Relaxed structures from a DFT study of CHCHCHC adsorbed on Ir(211)

They can include metastable forms and reference structures, such as a clean host or a free molecule. Learned potentials proposed many of the starting structures, and made any amorphous part.

A slab (C4H3Ir72), relaxed in rev-vdW-DF2 with the first 36 atoms held:
79
Lattice="10.5678 0 0 -2.1136 10.3543 0 0 0 25" pbc="T T F"
Ir 9.511 0.863 6
Ir 7.397 2.589 6
Ir 5.284 4.314 6
Ir 3.17 6.04 6
Ir 1.057 7.766 6
Ir -1.057 9.492 6
Ir 3.523 0 6.788
Ir 1.409 1.726 6.788
Ir -0.705 3.451 6.788
Ir 7.75 5.177 6.788
Ir 5.636 6.903 6.788
Ir 3.523 8.629 6.788
Ir 5.988 0.863 7.575
Ir 3.875 2.589 7.575
Ir 1.761 4.314 7.575
Ir -0.352 6.04 7.575
Ir 8.102 7.766 7.575
Ir 5.988 9.492 7.575
Ir 0 0 8.363
Ir 8.454 1.726 8.363
Ir 6.341 3.451 8.363
Ir 4.227 5.177 8.363
Ir 2.114 6.903 8.363
Ir 0 8.629 8.363
Ir 2.466 0.863 9.151
Ir 0.352 2.589 9.151
Ir 8.806 4.314 9.151
Ir 6.693 6.04 9.151
Ir 4.579 7.766 9.151
Ir 2.466 9.492 9.151
Ir 7.045 0 9.938
Ir 4.932 1.726 9.938
Ir 2.818 3.451 9.938
Ir 0.705 5.177 9.938
Ir -1.409 6.903 9.938
Ir 7.045 8.629 9.938
Ir 9.499 0.852 10.713
Ir 7.384 2.575 10.717
Ir 5.271 4.295 10.71
Ir 3.164 6.025 10.718
Ir 1.043 7.751 10.716
Ir -1.077 9.479 10.703
Ir 1.385 1.705 11.457
Ir 9.845 3.426 11.453
Ir 7.726 5.158 11.46
Ir 5.608 6.881 11.47
Ir 3.514 8.607 11.455
Ir 1.39 10.319 11.468
Ir 5.998 0.862 12.252
Ir 3.876 2.601 12.251
Ir 1.77 4.329 12.256
Ir -0.348 6.044 12.258
Ir 8.118 7.771 12.263
Ir 5.987 9.498 12.254
Ir 10.56 -0.001 13.145
Ir 4.251 5.143 13.115
Ir -0.033 8.656 13.09
Ir 8.453 1.729 13.158
Ir 6.345 3.457 13.164
Ir 2.078 6.868 13.15
Ir 2.449 0.861 13.783
Ir 0.334 2.571 13.78
Ir 8.777 4.29 13.767
Ir 6.692 6.037 13.789
Ir 4.588 7.746 13.913
Ir 2.43 9.545 13.86
Ir 4.873 1.691 14.499
Ir 2.751 3.382 14.5
Ir 7.002 8.563 14.501
Ir 4.919 10.342 14.512
Ir 0.616 5.088 14.553
Ir 9.161 6.862 14.566
C 2.76 7.735 14.817
C 0.104 6.389 16.056
C 2.241 7.827 16.142
C 1.062 7.29 16.637
H -0.539 5.933 16.831
H 2.841 8.426 16.836
H 0.853 7.558 17.681

A slab (C4H3Ir72), relaxed in rev-vdW-DF2 with the first 36 atoms held:
79
Lattice="10.5678 0 0 -2.1136 10.3543 0 0 0 25" pbc="T T F"
Ir 9.511 0.863 6
Ir 7.397 2.589 6
Ir 5.284 4.314 6
Ir 3.17 6.04 6
Ir 1.057 7.766 6
Ir -1.057 9.492 6
Ir 3.523 0 6.788
Ir 1.409 1.726 6.788
Ir -0.705 3.451 6.788
Ir 7.75 5.177 6.788
Ir 5.636 6.903 6.788
Ir 3.523 8.629 6.788
Ir 5.988 0.863 7.575
Ir 3.875 2.589 7.575
Ir 1.761 4.314 7.575
Ir -0.352 6.04 7.575
Ir 8.102 7.766 7.575
Ir 5.988 9.492 7.575
Ir 0 0 8.363
Ir 8.454 1.726 8.363
Ir 6.341 3.451 8.363
Ir 4.227 5.177 8.363
Ir 2.114 6.903 8.363
Ir 0 8.629 8.363
Ir 2.466 0.863 9.151
Ir 0.352 2.589 9.151
Ir 8.806 4.314 9.151
Ir 6.693 6.04 9.151
Ir 4.579 7.766 9.151
Ir 2.466 9.492 9.151
Ir 7.045 0 9.938
Ir 4.932 1.726 9.938
Ir 2.818 3.451 9.938
Ir 0.705 5.177 9.938
Ir -1.409 6.903 9.938
Ir 7.045 8.629 9.938
Ir 9.504 0.838 10.709
Ir 7.388 2.561 10.707
Ir 5.27 4.297 10.721
Ir 3.162 6.023 10.712
Ir 1.043 7.746 10.716
Ir -1.057 9.491 10.697
Ir 9.847 3.425 11.448
Ir 1.395 1.708 11.462
Ir 7.724 5.161 11.465
Ir 5.618 6.876 11.467
Ir 3.503 8.607 11.455
Ir 1.392 10.332 11.456
Ir 8.126 7.787 12.238
Ir 5.974 0.891 12.282
Ir 3.861 2.587 12.267
Ir 1.795 4.335 12.254
Ir -0.337 6.043 12.255
Ir 5.988 9.499 12.258
Ir 8.464 1.73 13.132
Ir 6.375 3.423 13.139
Ir 2.129 6.904 13.135
Ir 0.006 8.614 13.147
Ir 8.451 10.344 13.139
Ir 4.179 5.163 13.322
Ir 2.424 0.795 13.767
Ir 0.325 2.563 13.766
Ir 8.854 4.3 13.78
Ir 4.549 7.792 13.79
Ir 2.456 9.482 13.777
Ir 6.706 6.056 13.875
Ir 0.663 5.096 14.498
Ir 9.12 6.83 14.494
Ir 6.987 8.567 14.493
Ir 4.888 10.279 14.502
Ir 4.889 1.6 14.637
Ir 2.667 3.33 14.583
C 5.576 4.615 14.674
C 5.836 3.694 15.741
H 6.875 3.716 16.093
C 3.61 2.569 16.166
C 4.972 2.834 16.488
H 3.053 1.938 16.869
H 5.416 2.368 17.374

A slab (C4H3Ir72), relaxed in rev-vdW-DF2 with the first 36 atoms held:
79
Lattice="10.5678 0 0 -2.1136 10.3543 0 0 0 25" pbc="T T F"
Ir 9.511 0.863 6
Ir 7.397 2.589 6
Ir 5.284 4.314 6
Ir 3.17 6.04 6
Ir 1.057 7.766 6
Ir -1.057 9.492 6
Ir 3.523 0 6.788
Ir 1.409 1.726 6.788
Ir -0.705 3.451 6.788
Ir 7.75 5.177 6.788
Ir 5.636 6.903 6.788
Ir 3.523 8.629 6.788
Ir 5.988 0.863 7.575
Ir 3.875 2.589 7.575
Ir 1.761 4.314 7.575
Ir -0.352 6.04 7.575
Ir 8.102 7.766 7.575
Ir 5.988 9.492 7.575
Ir 0 0 8.363
Ir 8.454 1.726 8.363
Ir 6.341 3.451 8.363
Ir 4.227 5.177 8.363
Ir 2.114 6.903 8.363
Ir 0 8.629 8.363
Ir 2.466 0.863 9.151
Ir 0.352 2.589 9.151
Ir 8.806 4.314 9.151
Ir 6.693 6.04 9.151
Ir 4.579 7.766 9.151
Ir 2.466 9.492 9.151
Ir 7.045 0 9.938
Ir 4.932 1.726 9.938
Ir 2.818 3.451 9.938
Ir 0.705 5.177 9.938
Ir -1.409 6.903 9.938
Ir 7.045 8.629 9.938
Ir 9.488 0.849 10.704
Ir 7.391 2.577 10.711
Ir 5.279 4.31 10.708
Ir 3.153 6.02 10.724
Ir 1.051 7.744 10.696
Ir -1.08 9.49 10.695
Ir 1.398 1.698 11.468
Ir 9.844 3.426 11.471
Ir 7.737 5.151 11.459
Ir 5.62 6.88 11.465
Ir 3.475 8.584 11.499
Ir 1.404 10.34 11.451
Ir 5.987 0.877 12.249
Ir 3.895 2.595 12.241
Ir 1.771 4.317 12.254
Ir -0.349 6.046 12.253
Ir 8.114 7.762 12.257
Ir 5.982 9.501 12.254
Ir -0.029 8.599 12.998
Ir 10.521 0.008 13.108
Ir 8.448 1.742 13.14
Ir 4.239 5.184 13.146
Ir 6.328 3.462 13.153
Ir 2.146 6.896 13.384
Ir 0.345 2.527 13.79
Ir 8.778 4.312 13.795
Ir 6.731 6.036 13.798
Ir 4.616 7.755 13.801
Ir 2.417 0.86 13.899
Ir 2.486 9.491 13.896
Ir 4.912 1.719 14.513
Ir 2.768 3.352 14.49
Ir 0.634 5.029 14.487
Ir 7 8.582 14.5
Ir 4.89 10.296 14.505
Ir -1.392 6.952 14.597
C 0.636 9.412 14.745
C 1.626 6.593 15.375
C -0.038 8.539 15.697
H 2.454 6.319 16.046
C 0.468 7.233 16.01
H -0.732 9.006 16.404
H 0.217 6.854 17.008

A slab (C4H3Ir72), relaxed in rev-vdW-DF2 with the first 36 atoms held:
79
Lattice="10.5678 0 0 -2.1136 10.3543 0 0 0 25" pbc="T T F"
Ir 9.511 0.863 6
Ir 7.397 2.589 6
Ir 5.284 4.314 6
Ir 3.17 6.04 6
Ir 1.057 7.766 6
Ir -1.057 9.492 6
Ir 3.523 0 6.788
Ir 1.409 1.726 6.788
Ir -0.705 3.451 6.788
Ir 7.75 5.177 6.788
Ir 5.636 6.903 6.788
Ir 3.523 8.629 6.788
Ir 5.988 0.863 7.575
Ir 3.875 2.589 7.575
Ir 1.761 4.314 7.575
Ir -0.352 6.04 7.575
Ir 8.102 7.766 7.575
Ir 5.988 9.492 7.575
Ir 0 0 8.363
Ir 8.454 1.726 8.363
Ir 6.341 3.451 8.363
Ir 4.227 5.177 8.363
Ir 2.114 6.903 8.363
Ir 0 8.629 8.363
Ir 2.466 0.863 9.151
Ir 0.352 2.589 9.151
Ir 8.806 4.314 9.151
Ir 6.693 6.04 9.151
Ir 4.579 7.766 9.151
Ir 2.466 9.492 9.151
Ir 7.045 0 9.938
Ir 4.932 1.726 9.938
Ir 2.818 3.451 9.938
Ir 0.705 5.177 9.938
Ir -1.409 6.903 9.938
Ir 7.045 8.629 9.938
Ir 9.512 0.864 10.696
Ir 7.383 2.568 10.714
Ir 5.273 4.298 10.705
Ir 3.157 6.024 10.728
Ir 1.043 7.753 10.704
Ir -1.074 9.474 10.714
Ir 1.395 1.703 11.457
Ir 9.844 3.433 11.457
Ir 7.731 5.151 11.452
Ir 5.61 6.879 11.462
Ir 3.504 8.598 11.462
Ir 1.387 10.331 11.452
Ir 6.014 9.523 12.229
Ir 5.983 0.869 12.257
Ir 3.885 2.627 12.26
Ir 1.756 4.307 12.268
Ir -0.317 6.058 12.259
Ir 8.109 7.762 12.257
Ir 8.435 1.719 13.145
Ir 6.334 3.464 13.13
Ir 0.014 8.625 13.13
Ir 8.451 10.335 13.145
Ir 4.222 5.139 13.29
Ir 2.077 6.89 13.289
Ir 2.447 0.839 13.774
Ir 0.291 2.514 13.759
Ir 8.787 4.29 13.774
Ir 6.726 6.016 13.789
Ir 4.59 7.779 13.831
Ir 2.436 9.519 13.788
Ir 4.859 1.661 14.498
Ir 9.111 6.819 14.497
Ir 6.995 8.557 14.489
Ir 4.871 10.291 14.49
Ir 2.688 3.307 14.585
Ir 0.588 5.023 14.584
C 3.465 6.405 14.74
C 1.757 4.312 16.156
C 3.336 6.249 16.168
H 1.208 3.643 16.834
C 2.572 5.313 16.807
H 3.911 6.957 16.773
H 2.579 5.322 17.903

A slab (C4H3Ir72), relaxed in rev-vdW-DF2 with the first 36 atoms held:
79
Lattice="10.5678 0 0 -2.1136 10.3543 0 0 0 25" pbc="T T F"
Ir 9.511 0.863 6
Ir 7.397 2.589 6
Ir 5.284 4.314 6
Ir 3.17 6.04 6
Ir 1.057 7.766 6
Ir -1.057 9.492 6
Ir 3.523 0 6.788
Ir 1.409 1.726 6.788
Ir -0.705 3.451 6.788
Ir 7.75 5.177 6.788
Ir 5.636 6.903 6.788
Ir 3.523 8.629 6.788
Ir 5.988 0.863 7.575
Ir 3.875 2.589 7.575
Ir 1.761 4.314 7.575
Ir -0.352 6.04 7.575
Ir 8.102 7.766 7.575
Ir 5.988 9.492 7.575
Ir 0 0 8.363
Ir 8.454 1.726 8.363
Ir 6.341 3.451 8.363
Ir 4.227 5.177 8.363
Ir 2.114 6.903 8.363
Ir 0 8.629 8.363
Ir 2.466 0.863 9.151
Ir 0.352 2.589 9.151
Ir 8.806 4.314 9.151
Ir 6.693 6.04 9.151
Ir 4.579 7.766 9.151
Ir 2.466 9.492 9.151
Ir 7.045 0 9.938
Ir 4.932 1.726 9.938
Ir 2.818 3.451 9.938
Ir 0.705 5.177 9.938
Ir -1.409 6.903 9.938
Ir 7.045 8.629 9.938
Ir 9.497 0.845 10.716
Ir 7.379 2.567 10.717
Ir 5.27 4.294 10.71
Ir 3.159 6.031 10.712
Ir 1.037 7.746 10.715
Ir -1.075 9.469 10.716
Ir 1.401 1.709 11.465
Ir 9.85 3.435 11.472
Ir 7.737 5.145 11.455
Ir 5.619 6.884 11.454
Ir 3.504 8.613 11.456
Ir 1.378 10.334 11.456
Ir 1.772 4.324 12.246
Ir 5.986 9.498 12.25
Ir 5.983 0.882 12.265
Ir 3.856 2.611 12.284
Ir -0.32 6.028 12.309
Ir 8.113 7.767 12.26
Ir 6.328 3.456 13.131
Ir 4.236 5.182 13.093
Ir 2.121 6.925 13.112
Ir 0.001 8.616 13.13
Ir 8.433 1.732 13.154
Ir 8.457 10.333 13.156
Ir 2.469 0.811 13.763
Ir 0.258 2.471 13.805
Ir 8.764 4.321 13.772
Ir 6.676 6.041 13.779
Ir 4.571 7.762 13.773
Ir 2.465 9.492 13.784
Ir 4.863 1.662 14.515
Ir 9.063 6.858 14.513
Ir 6.985 8.565 14.501
Ir 4.872 10.292 14.503
Ir 2.862 3.427 14.635
Ir 0.656 5.263 14.639
C 1.006 3.233 15.435
C 2.656 4.997 15.908
H 3.413 5.784 15.966
C 0.533 4.089 16.49
C 1.496 5.122 16.729
H -0.412 3.966 17.016
H 1.348 5.928 17.45
